Relaxed surfaces of Ir3Ge2 (P-3m1)

Miller indices refer to the conventional cell with roughly a = 4.1 Å, c = 5.2 Å. A slab's termination, or an adsorbate's site, needn't be the most stable one. Unless it was free, the lattice is the bulk crystal's, which may come from another functional.

A (01-12) slab (20 Ge and 30 Ir atoms), relaxed in r2SCAN:
50
Lattice="8.157 0 0 4.0785 8.8408 0 0 0 23.183" pbc="T T F"
Ge 10.318 6.521 6.787
Ge 5.974 7.296 6.937
Ir 3.921 0.068 7.344
Ge 6.012 1.394 7.261
Ir 4.27 5.502 7.26
Ir 11.901 8.252 7.287
Ge 2.197 1.716 7.41
Ir 4.227 2.997 7.51
Ir 8.102 6.228 7.577
Ir 8.149 1.735 8.448
Ge 8.136 4.105 8.49
Ir 2 0.193 9.462
Ir 6.078 0.219 9.473
Ge 4.078 4.476 9.452
Ir 6.035 6.104 9.451
Ir 10.219 6.056 9.474
Ge 8.149 7.648 9.549
Ir 2.028 3.125 9.567
Ir 6.127 3.119 9.591
Ge 4.036 7.614 9.633
Ir 8.155 0.304 11.548
Ge 2.118 1.597 11.5
Ge 6.014 1.607 11.546
Ir 8.17 3.158 11.511
Ir 8.155 6.203 11.537
Ir 4.065 0.189 11.591
Ir 4.051 3.234 11.617
Ge 6.206 4.785 11.582
Ge 10.102 4.795 11.628
Ir 4.066 6.088 11.58
Ir 6.094 3.273 13.536
Ge 4.106 7.619 13.495
Ir 2.035 3.267 13.56
Ge 8.15 7.585 13.579
Ir 2.001 0.336 13.654
Ir 6.185 0.288 13.677
Ge 8.143 1.916 13.676
Ir 6.143 6.173 13.655
Ir 10.22 6.199 13.665
Ge 4.084 2.286 14.638
Ir 4.072 4.657 14.68
Ir 4.118 0.164 15.551
Ir 7.994 3.395 15.618
Ge 10.024 4.676 15.718
Ir 8.3 6.324 15.784
Ir 4.398 6.981 15.841
Ir 7.951 0.89 15.868
Ge 6.208 4.998 15.867
Ge 10.325 7.937 16.191
Ge 5.981 8.712 16.341

A (01-12) slab with H2O added as an adsorbate (20 Ge, 2 H, 30 Ir and 1 O atoms), relaxed in r2SCAN with the first 28 atoms held:
53
Lattice="8.157 0 0 4.0785 8.8408 0 0 0 23.183" pbc="T T F"
Ge 10.318 6.521 5.537
Ge 5.974 7.296 5.687
Ge 6.012 1.394 6.011
Ir 4.27 5.502 6.01
Ir 11.901 8.252 6.037
Ir 3.921 0.068 6.094
Ge 2.197 1.716 6.16
Ir 4.227 2.997 6.26
Ir 8.102 6.228 6.327
Ir 8.149 1.735 7.198
Ge 8.136 4.105 7.24
Ir 2 0.193 8.212
Ir 6.078 0.219 8.223
Ge 4.078 4.476 8.202
Ir 6.035 6.104 8.201
Ir 10.219 6.056 8.224
Ir 2.028 3.125 8.317
Ir 6.127 3.119 8.341
Ge 8.149 7.648 8.299
Ge 4.036 7.614 8.383
Ir 4.065 0.189 10.341
Ir 8.155 0.304 10.298
Ge 2.118 1.597 10.25
Ge 6.014 1.607 10.296
Ir 8.17 3.158 10.261
Ir 4.066 6.088 10.33
Ir 8.155 6.203 10.287
Ir 4.051 3.234 10.367
Ge 6.213 4.781 10.319
Ge 10.104 4.804 10.382
Ge 4.087 7.617 12.235
Ir 2.023 3.274 12.304
Ir 6.106 3.276 12.274
Ir 2.001 0.329 12.401
Ir 6.178 0.294 12.434
Ge 8.146 1.902 12.42
Ir 6.15 6.197 12.373
Ir 10.183 6.205 12.448
Ge 8.153 7.589 12.359
Ge 4.088 2.292 13.333
Ir 4.076 4.67 13.38
Ir 4.124 0.192 14.314
Ir 8.008 3.437 14.327
Ge 10.078 4.653 14.477
Ge 6.213 5.016 14.537
Ir 7.934 0.942 14.636
Ir 4.445 7.006 14.58
Ir 8.397 6.328 14.661
Ge 10.366 7.962 14.889
Ge 5.966 8.809 15.079
H 6.852 6.459 16.949
O 7.804 6.62 16.879
H 7.887 7.586 16.923

A (01-12) slab with NH3 added as an adsorbate (20 Ge, 3 H, 30 Ir and 1 N atoms), relaxed in r2SCAN with the first 28 atoms held:
54
Lattice="8.157 0 0 4.0785 8.8408 0 0 0 23.183" pbc="T T F"
Ge 10.318 6.521 5.537
Ge 5.974 7.296 5.687
Ge 6.012 1.394 6.011
Ir 4.27 5.502 6.01
Ir 11.901 8.252 6.037
Ir 3.921 0.068 6.094
Ge 2.197 1.716 6.16
Ir 4.227 2.997 6.26
Ir 8.102 6.228 6.327
Ir 8.149 1.735 7.198
Ge 8.136 4.105 7.24
Ir 2 0.193 8.212
Ir 6.078 0.219 8.223
Ge 4.078 4.476 8.202
Ir 6.035 6.104 8.201
Ir 10.219 6.056 8.224
Ir 2.028 3.125 8.317
Ir 6.127 3.119 8.341
Ge 8.149 7.648 8.299
Ge 4.036 7.614 8.383
Ir 4.065 0.189 10.341
Ir 8.155 0.304 10.298
Ge 2.118 1.597 10.25
Ge 6.014 1.607 10.296
Ir 8.17 3.158 10.261
Ir 4.066 6.088 10.33
Ir 8.155 6.203 10.287
Ir 4.051 3.234 10.367
Ge 6.215 4.778 10.317
Ge 10.104 4.809 10.389
Ge 4.094 7.618 12.23
Ir 2.024 3.274 12.303
Ir 6.108 3.275 12.272
Ir 2.002 0.336 12.405
Ir 6.178 0.3 12.441
Ge 8.147 1.907 12.426
Ir 6.154 6.191 12.374
Ge 8.154 7.584 12.354
Ir 10.184 6.211 12.479
Ge 4.095 2.268 13.312
Ir 4.082 4.65 13.386
Ir 4.105 0.172 14.315
Ir 7.995 3.458 14.325
Ge 10.086 4.635 14.476
Ir 7.935 0.952 14.644
Ge 6.203 5.044 14.552
Ir 4.427 6.995 14.575
Ir 8.412 6.307 14.771
Ge 10.364 7.968 14.85
Ge 5.949 8.778 15.079
N 7.89 6.466 16.861
H 6.918 6.746 16.961
H 8.021 5.577 17.33
H 8.464 7.166 17.315
